Relaxed structures from a DFT study of these cases:
- a 2-atom Rh cluster on β-Si3N4(10-10) with 4.5 NH2 and 4.5 NH per nm²
- a single Rh adatom on β-Si3N4(10-10) with 4.5 NH2 and 4.5 NH per nm²
- a 3-atom Rh cluster on β-Si3N4(10-10) with 4.5 NH2 and 4.5 NH per nm²
- a 4-atom Rh cluster on β-Si3N4(10-10) with 4.5 NH2 and 4.5 NH per nm²
- a 5-atom Rh cluster on β-Si3N4(10-10) with 4.5 NH2 and 4.5 NH per nm²
- a 6-atom Rh cluster on β-Si3N4(10-10) with 4.5 NH2 and 4.5 NH per nm²

They can include metastable forms and reference structures, such as a clean host or a free molecule. Learned potentials proposed many of the starting structures, and made any amorphous part.

A slab (H30N54RhSi36, net moment 1 μB), relaxed in r2SCAN+rVV10 with the first 48 atoms held:
121
Lattice="11.5584 0 0 -1.5723 11.451 0 0 0 27.6" pbc="T T F"
H 10.956 0.417 2
H 8.768 2.326 2
H 6.58 4.234 2
H 4.391 6.142 2
H 2.203 8.051 2
H 0.014 9.96 2
H 4.838 0.961 3.159
H 2.649 2.87 3.159
H 0.461 4.778 3.159
H 9.831 6.686 3.159
H 7.642 8.595 3.159
H 5.454 10.504 3.159
Si 10.872 0.317 3.477
Si 8.683 2.225 3.477
Si 6.495 4.134 3.477
Si 4.306 6.042 3.477
Si 2.118 7.951 3.477
Si -0.071 9.859 3.477
N 5.232 0.477 3.956
N 9.247 0.663 3.975
N 3.044 2.386 3.956
N 7.058 2.571 3.975
N 0.855 4.294 3.956
N 4.87 4.48 3.975
N 10.225 6.203 3.956
N 2.681 6.388 3.975
N 8.037 8.111 3.956
N 0.493 8.297 3.975
N 5.848 10.02 3.956
N 9.863 10.205 3.975
N 0.355 1.511 4.179
N 9.725 3.42 4.179
N 7.536 5.328 4.179
N 5.348 7.237 4.179
N 3.159 9.145 4.179
N 0.971 11.054 4.179
Si 1.998 1.186 4.629
Si -0.19 3.095 4.629
Si 9.18 5.004 4.629
Si 6.991 6.912 4.629
Si 4.803 8.82 4.629
Si 2.614 10.729 4.629
Si 6.138 1.516 4.997
Si 3.95 3.425 4.997
Si 1.761 5.333 4.997
Si -0.427 7.242 4.997
Si 8.943 9.15 4.997
Si 6.754 11.059 4.997
N 7.252 0.601 5.946
N 5.059 2.5 5.944
N 10.055 8.23 5.947
N 2.873 4.422 5.951
N 0.69 6.329 5.958
N 7.863 10.139 5.951
N 2.738 10.82 6.346
N 2.117 1.271 6.355
N -0.071 3.172 6.356
N 9.302 5.078 6.357
N 7.132 7.006 6.354
N 4.937 8.914 6.353
Si 3.219 0.326 7.294
Si 1.032 2.238 7.307
Si 10.407 4.143 7.308
Si 8.211 6.042 7.299
Si 6.027 7.971 7.297
Si 3.84 9.878 7.3
Si 7.346 0.702 7.68
Si 5.158 2.582 7.672
Si 2.967 4.523 7.684
Si 0.795 6.428 7.698
Si 10.156 8.337 7.673
Si 7.966 10.263 7.683
N 9.593 9.907 8.145
N 8.974 0.366 8.164
N 6.79 2.271 8.169
N 4.586 4.133 8.153
N 2.425 6.093 8.219
N 5.106 6.812 8.219
N 0.2 7.983 8.196
N 2.856 8.816 8.235
N 0.128 1.189 8.349
N 4.116 1.377 8.323
N 9.505 3.092 8.347
N 1.929 3.303 8.32
N 7.306 4.994 8.337
N -0.253 5.209 8.314
N 9.102 7.124 8.31
N 0.726 10.733 8.32
N 4.736 10.944 8.298
N 7.009 8.969 8.368
Si 10.065 1.526 8.844
Si 7.883 3.434 8.843
Si 5.672 5.293 8.799
Si 3.531 7.33 8.803
H 7.723 8.33 8.755
Si 1.286 9.173 8.806
Si -0.886 11.069 8.832
H 4.561 0.868 9.078
H 2.373 2.796 9.077
H 0.125 4.747 9.131
H 9.476 6.678 9.139
H 5.04 10.462 9.162
Rh 5.483 8.407 9.834
N 10.027 1.275 10.549
N 5.522 5.048 10.499
N 1.35 9.008 10.532
N -0.921 10.804 10.537
N 7.877 3.239 10.559
N 3.698 7.406 10.563
H 4.715 4.563 10.858
H 9.724 11.009 10.931
H 9.116 1.466 10.955
H 7.019 3.588 10.972
H 8.656 3.696 11.018
H 3.89 6.542 11.049
H 2.893 7.868 10.984
H 0.432 9.128 10.95
H 1.962 9.699 10.956
H 10.727 1.786 11.073
H 5.883 5.746 11.136
H -0.227 11.325 11.06

A slab (H30N54RhSi36, net moment 1 μB), relaxed in r2SCAN+rVV10 with the first 48 atoms held:
121
Lattice="11.5584 0 0 -1.5723 11.451 0 0 0 27.6" pbc="T T F"
H 10.956 0.417 2
H 8.768 2.326 2
H 6.58 4.234 2
H 4.391 6.142 2
H 2.203 8.051 2
H 0.014 9.96 2
H 4.838 0.961 3.159
H 2.649 2.87 3.159
H 0.461 4.778 3.159
H 9.831 6.686 3.159
H 7.642 8.595 3.159
H 5.454 10.504 3.159
Si 10.872 0.317 3.477
Si 8.683 2.225 3.477
Si 6.495 4.134 3.477
Si 4.306 6.042 3.477
Si 2.118 7.951 3.477
Si -0.071 9.859 3.477
N 5.232 0.477 3.956
N 9.247 0.663 3.975
N 3.044 2.386 3.956
N 7.058 2.571 3.975
N 0.855 4.294 3.956
N 4.87 4.48 3.975
N 10.225 6.203 3.956
N 2.681 6.388 3.975
N 8.037 8.111 3.956
N 0.493 8.297 3.975
N 5.848 10.02 3.956
N 9.863 10.205 3.975
N 0.355 1.511 4.179
N 9.725 3.42 4.179
N 7.536 5.328 4.179
N 5.348 7.237 4.179
N 3.159 9.145 4.179
N 0.971 11.054 4.179
Si 1.998 1.186 4.629
Si -0.19 3.095 4.629
Si 9.18 5.004 4.629
Si 6.991 6.912 4.629
Si 4.803 8.82 4.629
Si 2.614 10.729 4.629
Si 6.138 1.516 4.997
Si 3.95 3.425 4.997
Si 1.761 5.333 4.997
Si -0.427 7.242 4.997
Si 8.943 9.15 4.997
Si 6.754 11.059 4.997
N 7.249 0.58 5.924
N 5.06 2.5 5.942
N 2.859 4.415 5.927
N 0.688 6.329 5.947
N 10.056 8.234 5.945
N 7.87 10.142 5.943
N 2.132 1.285 6.364
N -0.076 3.177 6.359
N 9.294 5.082 6.368
N 7.11 6.987 6.369
N 4.932 8.904 6.365
N 2.754 10.844 6.37
Si 3.247 0.381 7.327
Si 1.058 2.272 7.311
Si 10.432 4.178 7.32
Si 8.24 6.082 7.327
Si 6.061 7.999 7.322
Si 3.876 9.915 7.309
Si 7.426 0.745 7.628
Si 2.991 4.581 7.638
Si 5.247 2.662 7.676
Si 0.82 6.477 7.671
Si 10.192 8.379 7.668
Si 8.015 10.288 7.665
N 6.921 2.337 7.999
N 4.665 4.309 7.97
N 9.047 0.419 8.123
N 2.461 6.157 8.147
N 0.27 8.053 8.137
N 9.644 9.957 8.139
N 1.983 3.352 8.265
N -0.217 5.264 8.294
N 9.146 7.171 8.301
N 6.962 9.088 8.302
N 4.788 11.007 8.298
N 0.183 1.242 8.394
N 4.207 1.418 8.375
N 9.563 3.164 8.428
N 7.364 5.064 8.449
N 5.185 6.983 8.436
N 2.985 8.888 8.385
N 0.786 10.779 8.374
Si 5.713 5.383 8.841
Si 1.346 9.208 8.85
H 4.833 0.773 8.869
Si 10.11 1.572 8.866
Si 7.908 3.455 8.851
Si 3.536 7.312 8.861
Si -0.839 11.112 8.856
H 5.16 10.562 9.128
H 2.204 3.07 9.219
H 0.041 4.891 9.197
H 9.441 6.777 9.184
H 7.284 8.672 9.166
Rh 4.566 3.126 9.927
N 7.747 3.077 10.524
N 5.4 5.006 10.55
N 10.047 1.274 10.568
N 3.496 7.094 10.582
N 1.281 8.935 10.556
N -0.893 10.838 10.562
H 6.775 2.898 10.799
H 9.138 1.527 10.945
H 4.672 5.618 10.936
H 0.364 9.174 10.925
H 9.754 11.068 10.947
H 2.562 7.245 10.954
H 10.758 1.769 11.095
H 6.216 4.994 11.15
H 4.112 7.742 11.062
H 1.968 9.465 11.079
H -0.191 11.358 11.077
H 8.244 3.623 11.215

A slab (H30N54RhSi36, net moment 1 μB), relaxed in PBEsol with the first 48 atoms held:
121
Lattice="11.5584 0 0 -1.5723 11.451 0 0 0 27.6" pbc="T T F"
H 10.956 0.417 2
H 8.768 2.326 2
H 6.58 4.234 2
H 4.391 6.142 2
H 2.203 8.051 2
H 0.014 9.96 2
H 4.838 0.961 3.159
H 2.649 2.87 3.159
H 0.461 4.778 3.159
H 9.831 6.686 3.159
H 7.642 8.595 3.159
H 5.454 10.504 3.159
Si 10.872 0.317 3.477
Si 8.683 2.225 3.477
Si 6.495 4.134 3.477
Si 4.306 6.042 3.477
Si 2.118 7.951 3.477
Si -0.071 9.859 3.477
N 5.232 0.477 3.956
N 9.247 0.663 3.975
N 3.044 2.386 3.956
N 7.058 2.571 3.975
N 0.855 4.294 3.956
N 4.87 4.48 3.975
N 10.225 6.203 3.956
N 2.681 6.388 3.975
N 8.037 8.111 3.956
N 0.493 8.297 3.975
N 5.848 10.02 3.956
N 9.863 10.205 3.975
N 0.355 1.511 4.179
N 9.725 3.42 4.179
N 7.536 5.328 4.179
N 5.348 7.237 4.179
N 3.159 9.145 4.179
N 0.971 11.054 4.179
Si 1.998 1.186 4.629
Si -0.19 3.095 4.629
Si 9.18 5.004 4.629
Si 6.991 6.912 4.629
Si 4.803 8.82 4.629
Si 2.614 10.729 4.629
Si 6.138 1.516 4.997
Si 3.95 3.425 4.997
Si 1.761 5.333 4.997
Si -0.427 7.242 4.997
Si 8.943 9.15 4.997
Si 6.754 11.059 4.997
N 7.255 0.603 5.956
N 5.061 2.504 5.951
N 2.878 4.426 5.958
N 0.694 6.335 5.965
N 10.057 8.231 5.953
N 7.867 10.142 5.96
N 2.121 1.277 6.36
N -0.069 3.173 6.362
N 9.305 5.08 6.363
N 7.135 7.012 6.359
N 4.942 8.917 6.356
N 2.746 10.827 6.35
Si 3.224 0.331 7.302
Si 1.035 2.243 7.319
Si 10.41 4.146 7.32
Si 8.211 6.044 7.309
Si 6.03 7.981 7.313
Si 3.848 9.881 7.312
Si 7.345 0.7 7.696
Si 5.159 2.581 7.685
Si 2.966 4.522 7.699
Si 0.792 6.426 7.711
Si 10.158 8.339 7.683
Si 7.967 10.263 7.699
N 8.972 0.364 8.192
N 6.79 2.27 8.191
N 4.585 4.129 8.182
N 2.422 6.091 8.237
N 5.102 6.797 8.218
N 0.197 7.979 8.224
N 2.843 8.811 8.224
N 9.596 9.908 8.164
N -0.248 5.201 8.346
N 9.102 7.123 8.335
N 0.729 10.738 8.334
N 4.725 10.95 8.335
N 0.131 1.193 8.369
N 4.118 1.373 8.356
N 9.51 3.096 8.37
N 1.936 3.294 8.355
N 7.313 4.996 8.361
N 7.032 8.954 8.398
H 7.782 8.294 8.735
Si 5.676 5.291 8.83
Si 3.532 7.336 8.804
Si 1.285 9.177 8.826
Si 10.068 1.527 8.872
Si 7.886 3.432 8.869
Si -0.882 11.072 8.855
H 4.649 0.802 9.026
H 2.471 2.724 9.025
H 0.213 4.678 9.098
H 9.532 6.638 9.128
H 5.07 10.405 9.173
Rh 5.485 8.403 9.77
N 5.537 5.058 10.543
N 10.027 1.284 10.587
N 7.871 3.237 10.592
N 3.733 7.466 10.563
N 1.369 9.036 10.562
N -0.921 10.812 10.569
H 4.699 4.604 10.901
H 9.707 11.054 10.941
H 9.101 1.516 10.971
H 6.99 3.609 10.975
H 8.64 3.736 11.046
H 2.913 7.96 10.963
H 0.435 9.178 10.972
H 1.97 9.771 10.952
H 10.729 1.825 11.097
H 3.915 6.605 11.082
H -0.229 11.366 11.081
H 5.888 5.799 11.154

A slab (H30N54RhSi36, net moment 1 μB), relaxed in rev-vdW-DF2 with the first 48 atoms held:
121
Lattice="11.5584 0 0 -1.5723 11.451 0 0 0 27.6" pbc="T T F"
H 10.956 0.417 2
H 8.768 2.326 2
H 6.58 4.234 2
H 4.391 6.142 2
H 2.203 8.051 2
H 0.014 9.96 2
H 4.838 0.961 3.159
H 2.649 2.87 3.159
H 0.461 4.778 3.159
H 9.831 6.686 3.159
H 7.642 8.595 3.159
H 5.454 10.504 3.159
Si 10.872 0.317 3.477
Si 8.683 2.225 3.477
Si 6.495 4.134 3.477
Si 4.306 6.042 3.477
Si 2.118 7.951 3.477
Si -0.071 9.859 3.477
N 5.232 0.477 3.956
N 9.247 0.663 3.975
N 3.044 2.386 3.956
N 7.058 2.571 3.975
N 0.855 4.294 3.956
N 4.87 4.48 3.975
N 10.225 6.203 3.956
N 2.681 6.388 3.975
N 8.037 8.111 3.956
N 0.493 8.297 3.975
N 5.848 10.02 3.956
N 9.863 10.205 3.975
N 0.355 1.511 4.179
N 9.725 3.42 4.179
N 7.536 5.328 4.179
N 5.348 7.237 4.179
N 3.159 9.145 4.179
N 0.971 11.054 4.179
Si 1.998 1.186 4.629
Si -0.19 3.095 4.629
Si 9.18 5.004 4.629
Si 6.991 6.912 4.629
Si 4.803 8.82 4.629
Si 2.614 10.729 4.629
Si 6.138 1.516 4.997
Si 3.95 3.425 4.997
Si 1.761 5.333 4.997
Si -0.427 7.242 4.997
Si 8.943 9.15 4.997
Si 6.754 11.059 4.997
N 7.254 0.604 5.957
N 5.059 2.501 5.954
N 2.874 4.423 5.962
N 0.691 6.33 5.97
N 10.057 8.231 5.957
N 7.863 10.138 5.964
N 2.117 1.273 6.365
N -0.071 3.172 6.366
N 9.302 5.077 6.367
N 7.133 7.008 6.363
N 4.938 8.915 6.362
N 2.739 10.823 6.355
Si 3.225 0.336 7.315
Si 1.038 2.246 7.329
Si 10.414 4.15 7.329
Si 8.218 6.049 7.32
Si 6.037 7.982 7.314
Si 3.848 9.888 7.32
Si 7.357 0.715 7.698
Si 5.171 2.595 7.69
Si 2.979 4.538 7.704
Si 0.808 6.44 7.718
Si 10.167 8.349 7.691
Si 7.973 10.274 7.704
N 8.989 0.385 8.185
N 6.806 2.289 8.189
N 4.603 4.152 8.173
N 2.441 6.11 8.246
N 0.213 7.998 8.222
N 9.606 9.923 8.165
N 1.937 3.315 8.348
N -0.246 5.221 8.341
N 5.126 6.833 8.272
N 9.108 7.135 8.337
N 2.867 8.833 8.277
N 4.744 10.956 8.325
N 0.144 1.207 8.402
N 4.123 1.39 8.352
N 9.521 3.11 8.401
N 7.325 5.012 8.392
N 7.014 8.974 8.405
N 0.74 10.753 8.37
H 7.74 8.325 8.784
Si 10.076 1.538 8.898
Si 7.895 3.446 8.897
Si 5.685 5.305 8.853
Si 3.546 7.35 8.856
Si 1.296 9.187 8.857
Si -0.877 11.081 8.883
H 4.569 0.876 9.115
H 2.38 2.804 9.114
H 0.124 4.759 9.173
H 9.481 6.688 9.176
H 5.038 10.476 9.206
Rh 5.496 8.426 9.89
N 10.017 1.263 10.61
N 7.868 3.228 10.621
N 5.513 5.035 10.558
N 3.716 7.428 10.626
N 1.352 9.011 10.593
N -0.933 10.789 10.594
H 4.688 4.55 10.9
H 9.089 1.45 11.002
H 6.988 3.567 11.021
H 2.9 7.901 11.043
H 0.418 9.115 11.003
H 1.947 9.726 11.025
H 9.693 10.988 10.973
H 8.637 3.702 11.1
H 3.895 6.554 11.122
H -0.252 11.323 11.138
H 10.709 1.784 11.153
H 5.872 5.732 11.211

A slab (H30N54Rh2Si36, net moment 2 μB), relaxed in r2SCAN+rVV10 with the first 48 atoms held:
122
Lattice="11.5584 0 0 -1.5723 11.451 0 0 0 27.6" pbc="T T F"
H 10.956 0.417 2
H 8.768 2.326 2
H 6.58 4.234 2
H 4.391 6.142 2
H 2.203 8.051 2
H 0.014 9.96 2
H 4.838 0.961 3.159
H 2.649 2.87 3.159
H 0.461 4.778 3.159
H 9.831 6.686 3.159
H 7.642 8.595 3.159
H 5.454 10.504 3.159
Si 10.872 0.317 3.477
Si 8.683 2.225 3.477
Si 6.495 4.134 3.477
Si 4.306 6.042 3.477
Si 2.118 7.951 3.477
Si -0.071 9.859 3.477
N 5.232 0.477 3.956
N 9.247 0.663 3.975
N 3.044 2.386 3.956
N 7.058 2.571 3.975
N 0.855 4.294 3.956
N 4.87 4.48 3.975
N 10.225 6.203 3.956
N 2.681 6.388 3.975
N 8.037 8.111 3.956
N 0.493 8.297 3.975
N 5.848 10.02 3.956
N 9.863 10.205 3.975
N 0.355 1.511 4.179
N 9.725 3.42 4.179
N 7.536 5.328 4.179
N 5.348 7.237 4.179
N 3.159 9.145 4.179
N 0.971 11.054 4.179
Si 1.998 1.186 4.629
Si -0.19 3.095 4.629
Si 9.18 5.004 4.629
Si 6.991 6.912 4.629
Si 4.803 8.82 4.629
Si 2.614 10.729 4.629
Si 6.138 1.516 4.997
Si 3.95 3.425 4.997
Si 1.761 5.333 4.997
Si -0.427 7.242 4.997
Si 8.943 9.15 4.997
Si 6.754 11.059 4.997
N 7.253 0.595 5.939
N 5.065 2.498 5.933
N 2.877 4.418 5.948
N 0.687 6.328 5.946
N 10.059 8.238 5.947
N 7.87 10.147 5.945
N 2.104 1.269 6.353
N -0.078 3.18 6.358
N 9.305 5.094 6.361
N 7.113 6.999 6.364
N 4.929 8.913 6.36
N 2.739 10.83 6.357
Si 3.248 0.378 7.311
Si 1.06 2.275 7.312
Si 10.432 4.183 7.314
Si 8.252 6.097 7.312
Si 6.066 8.018 7.311
Si 3.868 9.922 7.306
Si 7.393 0.74 7.656
Si 5.196 2.637 7.652
Si 3.008 4.545 7.679
Si 0.816 6.469 7.669
Si 10.191 8.386 7.672
Si 8.008 10.294 7.67
N 9.027 0.424 8.138
N 6.843 2.32 8.104
N 4.678 4.232 8.087
N 2.461 6.144 8.133
N 0.27 8.05 8.148
N 9.642 9.965 8.142
N 4.155 1.45 8.277
N 1.96 3.352 8.285
N -0.226 5.264 8.304
N 9.151 7.172 8.306
N 6.978 9.076 8.302
N 4.792 10.98 8.274
N 0.165 1.25 8.39
N 9.535 3.164 8.404
N 7.36 5.065 8.398
N 5.169 6.985 8.399
N 2.978 8.889 8.385
N 0.783 10.793 8.378
Si 7.889 3.471 8.828
Si 5.708 5.399 8.794
Si 3.525 7.309 8.814
Si 1.338 9.222 8.844
Si 10.096 1.58 8.856
Si -0.845 11.125 8.86
H 0.068 4.868 9.188
H 9.493 6.74 9.154
H 7.316 8.649 9.153
H 3.935 1.512 9.273
H 2.072 3.137 9.284
H 4.869 10.745 9.252
N 7.623 3.247 10.525
N 10.044 1.304 10.561
N 5.548 5.266 10.564
N 3.428 7.1 10.571
N 1.304 8.966 10.561
N -0.887 10.847 10.564
H 7.085 2.453 10.84
H 6.1 4.466 10.892
H 2.532 7.494 10.89
H 0.368 9.122 10.927
H 9.139 1.365 11.001
Rh 3.556 4.959 11.047
H 5.922 6.082 11.045
H 9.763 11.074 10.955
H 10.72 1.826 11.107
H 4.153 7.617 11.061
H 1.911 9.613 11.057
H -0.193 11.391 11.07
H 8.299 3.54 11.214
Rh 3.245 2.79 11.534

A slab (H30N54Rh2Si36), relaxed in r2SCAN+rVV10 with the first 48 atoms held:
122
Lattice="11.5584 0 0 -1.5723 11.451 0 0 0 27.6" pbc="T T F"
H 10.956 0.417 2
H 8.768 2.326 2
H 6.58 4.234 2
H 4.391 6.142 2
H 2.203 8.051 2
H 0.014 9.96 2
H 4.838 0.961 3.159
H 2.649 2.87 3.159
H 0.461 4.778 3.159
H 9.831 6.686 3.159
H 7.642 8.595 3.159
H 5.454 10.504 3.159
Si 10.872 0.317 3.477
Si 8.683 2.225 3.477
Si 6.495 4.134 3.477
Si 4.306 6.042 3.477
Si 2.118 7.951 3.477
Si -0.071 9.859 3.477
N 5.232 0.477 3.956
N 9.247 0.663 3.975
N 3.044 2.386 3.956
N 7.058 2.571 3.975
N 0.855 4.294 3.956
N 4.87 4.48 3.975
N 10.225 6.203 3.956
N 2.681 6.388 3.975
N 8.037 8.111 3.956
N 0.493 8.297 3.975
N 5.848 10.02 3.956
N 9.863 10.205 3.975
N 0.355 1.511 4.179
N 9.725 3.42 4.179
N 7.536 5.328 4.179
N 5.348 7.237 4.179
N 3.159 9.145 4.179
N 0.971 11.054 4.179
Si 1.998 1.186 4.629
Si -0.19 3.095 4.629
Si 9.18 5.004 4.629
Si 6.991 6.912 4.629
Si 4.803 8.82 4.629
Si 2.614 10.729 4.629
Si 6.138 1.516 4.997
Si 3.95 3.425 4.997
Si 1.761 5.333 4.997
Si -0.427 7.242 4.997
Si 8.943 9.15 4.997
Si 6.754 11.059 4.997
N 7.252 0.593 5.949
N 10.052 8.222 5.942
N 7.873 10.152 5.941
N 5.063 2.507 5.956
N 2.883 4.416 5.959
N 0.683 6.32 5.95
N 9.304 5.095 6.349
N 2.103 1.266 6.356
N -0.08 3.172 6.356
N 7.116 7.013 6.356
N 4.922 8.934 6.352
N 2.72 10.818 6.357
Si 3.223 0.35 7.315
Si 1.044 2.256 7.316
Si 10.418 4.17 7.307
Si 8.238 6.074 7.296
Si 6.014 7.988 7.285
Si 3.841 9.9 7.311
Si 7.384 0.722 7.673
Si 5.181 2.636 7.686
Si 3.003 4.551 7.695
Si 0.807 6.454 7.68
Si 10.195 8.36 7.66
Si 8.008 10.307 7.659
N 9.632 9.938 8.099
N 9.022 0.409 8.172
N 6.815 2.283 8.154
N 4.646 4.211 8.214
N 2.433 6.123 8.168
N 0.258 8.039 8.153
N 4.152 1.412 8.284
N 1.956 3.334 8.285
N 7.337 5.029 8.338
N -0.25 5.253 8.285
N 5.101 6.933 8.281
N 9.119 7.172 8.283
N 7.019 9.01 8.323
N 4.81 10.929 8.279
N 0.162 1.226 8.406
N 9.509 3.146 8.369
N 2.948 8.87 8.37
N 0.765 10.788 8.413
H 7.742 8.327 8.629
Si 7.876 3.463 8.819
Si 5.729 5.432 8.837
Si -0.881 11.086 8.847
Si 10.095 1.6 8.894
Si 3.509 7.295 8.853
Si 1.327 9.201 8.871
H 4.099 1.276 9.282
H 1.929 3.175 9.281
H -0.201 5.036 9.27
H 9.124 6.97 9.282
H 4.754 10.774 9.285
Rh 6.427 9.259 10.291
N 7.649 3.281 10.526
N -1.09 10.719 10.513
N 10.13 1.597 10.61
N 5.79 5.484 10.602
N 3.518 7.029 10.551
N 1.313 8.928 10.57
H 9.644 10.216 10.818
H 7.271 2.406 10.855
H 10.693 0.852 10.995
H 6.252 4.644 10.957
H 4.857 5.609 10.998
H 2.614 7.189 10.979
H 4.23 7.583 11.035
H 0.43 9.135 11.017
H 9.257 1.643 11.109
Rh 6.949 7.159 11.115
H 2.069 9.352 11.091
H 8.347 3.639 11.165
H -0.596 11.167 11.268

A slab (H30N54Rh2Si36, net moment 2 μB), relaxed in r2SCAN+rVV10 with the first 48 atoms held:
122
Lattice="11.5584 0 0 -1.5723 11.451 0 0 0 27.6" pbc="T T F"
H 10.956 0.417 2
H 8.768 2.326 2
H 6.58 4.234 2
H 4.391 6.142 2
H 2.203 8.051 2
H 0.014 9.96 2
H 4.838 0.961 3.159
H 2.649 2.87 3.159
H 0.461 4.778 3.159
H 9.831 6.686 3.159
H 7.642 8.595 3.159
H 5.454 10.504 3.159
Si 10.872 0.317 3.477
Si 8.683 2.225 3.477
Si 6.495 4.134 3.477
Si 4.306 6.042 3.477
Si 2.118 7.951 3.477
Si -0.071 9.859 3.477
N 5.232 0.477 3.956
N 9.247 0.663 3.975
N 3.044 2.386 3.956
N 7.058 2.571 3.975
N 0.855 4.294 3.956
N 4.87 4.48 3.975
N 10.225 6.203 3.956
N 2.681 6.388 3.975
N 8.037 8.111 3.956
N 0.493 8.297 3.975
N 5.848 10.02 3.956
N 9.863 10.205 3.975
N 0.355 1.511 4.179
N 9.725 3.42 4.179
N 7.536 5.328 4.179
N 5.348 7.237 4.179
N 3.159 9.145 4.179
N 0.971 11.054 4.179
Si 1.998 1.186 4.629
Si -0.19 3.095 4.629
Si 9.18 5.004 4.629
Si 6.991 6.912 4.629
Si 4.803 8.82 4.629
Si 2.614 10.729 4.629
Si 6.138 1.516 4.997
Si 3.95 3.425 4.997
Si 1.761 5.333 4.997
Si -0.427 7.242 4.997
Si 8.943 9.15 4.997
Si 6.754 11.059 4.997
N 7.254 0.6 5.945
N 5.06 2.491 5.928
N 2.878 4.414 5.934
N 0.676 6.325 5.931
N 10.06 8.237 5.948
N 7.868 10.143 5.947
N 2.136 1.306 6.368
N -0.057 3.201 6.361
N 9.29 5.087 6.357
N 7.101 6.989 6.366
N 4.918 8.894 6.367
N 2.742 10.812 6.364
Si 3.258 0.373 7.31
Si 1.052 2.288 7.324
Si 10.418 4.178 7.309
Si 8.24 6.087 7.32
Si 6.051 7.992 7.326
Si 3.874 9.91 7.321
Si 5.235 2.65 7.637
Si 0.789 6.485 7.642
Si 7.399 0.747 7.67
Si 3.071 4.559 7.651
Si 10.188 8.388 7.674
Si 8.003 10.29 7.674
N 4.727 4.245 8.02
N 2.459 6.179 8.011
N 9.029 0.417 8.15
N 6.857 2.33 8.125
N 9.64 9.963 8.145
N 0.273 8.062 8.152
N 4.16 1.47 8.288
N -0.222 5.262 8.265
N 9.15 7.175 8.289
N 6.955 9.08 8.298
N 4.771 10.997 8.298
N 0.17 1.238 8.367
N 9.548 3.151 8.391
N 2.006 3.352 8.361
N 7.373 5.075 8.431
N 5.167 6.969 8.444
N 2.995 8.883 8.432
N 0.797 10.794 8.381
Si 3.524 7.291 8.832
Si 10.107 1.574 8.868
H 2.578 2.725 8.936
Si 7.919 3.481 8.871
Si 5.722 5.366 8.87
Si 1.346 9.223 8.866
Si -0.84 11.121 8.856
H 4.412 1.116 9.202
H -0.089 5.013 9.243
H 9.354 6.841 9.22
H 7.203 8.72 9.209
H 5.04 10.622 9.197
Rh 2.294 4.993 9.924
N 5.573 5.033 10.538
N 3.156 6.834 10.518
N 10.091 1.313 10.569
N 7.864 3.165 10.565
N 1.324 8.995 10.583
N -0.884 10.852 10.559
H 4.687 4.688 10.918
H 2.442 7.451 10.927
H 9.754 11.064 10.935
H 9.195 1.537 10.989
H 6.953 3.359 10.965
H 0.401 9.171 10.969
H 10.825 1.812 11.064
H 8.568 3.648 11.111
H 3.946 6.719 11.142
H 1.965 9.621 11.062
H -0.219 11.43 11.065
H 6.154 5.477 11.233
Rh 2.483 3.601 11.832
